Relaxed point defects in Y3Pt5Cu2 (P4/mbm)

Each is one defect in a periodic cell, named by the atoms that it adds and removes. Nearby atoms may have rearranged, and its site needn't be the most stable one. Unless it was free, the lattice is the bulk crystal's, which may come from another functional.

One interstitial He atom (Cu8HePt20Y12), relaxed in r2SCAN with the lattice free:
41
Lattice="0 0 -7.8996 -9.5614 0.0131 11.8493 -0.0131 9.5614 -11.8493" pbc="T T T"
Pt -0.706 7.525 -13.824
Cu -1.156 5.93 -11.844
Y -3.116 7.89 -11.831
Pt -0.012 4.786 -9.874
Pt -2.737 5.495 -9.874
Pt -0.721 7.511 -9.874
Pt -4.788 9.562 -9.874
Y 0 0.006 -7.888
Y -1.689 3.116 -7.902
Cu -1.156 5.93 -7.905
Y -3.116 7.89 -7.918
Cu -5.933 8.456 -7.886
Pt -2.086 0.672 -5.925
Pt -4.11 2.727 -5.925
Pt -0.057 4.831 -5.925
Pt -2.75 5.48 -5.925
Pt -5.471 6.81 -5.925
Pt -7.547 8.748 -5.925
Pt -4.702 9.476 -5.925
Y 0 0.006 -3.961
Y -7.903 6.476 -3.952
Cu -5.933 8.456 -3.963
Cu -3.669 1.146 -3.937
Y -1.689 3.116 -3.948
Y -4.794 4.787 -3.939
Pt -2.023 0.684 -1.975
Pt -3.96 2.76 -1.975
Pt -6.916 4.336 -1.975
Pt -5.46 6.873 -1.975
Pt -7.515 8.897 -1.975
Cu -3.669 1.146 -0.013
Cu -8.429 3.655 -0.018
Y -4.794 4.787 -0.011
Y -7.903 6.476 0.002
Y -6.462 1.688 0.176
Pt -8.875 2.077 1.975
Pt -6.851 4.101 1.975
Y -6.462 1.688 3.774
Cu -8.429 3.655 3.968
He -6.507 1.733 5.925
Pt -9.11 2.142 5.925
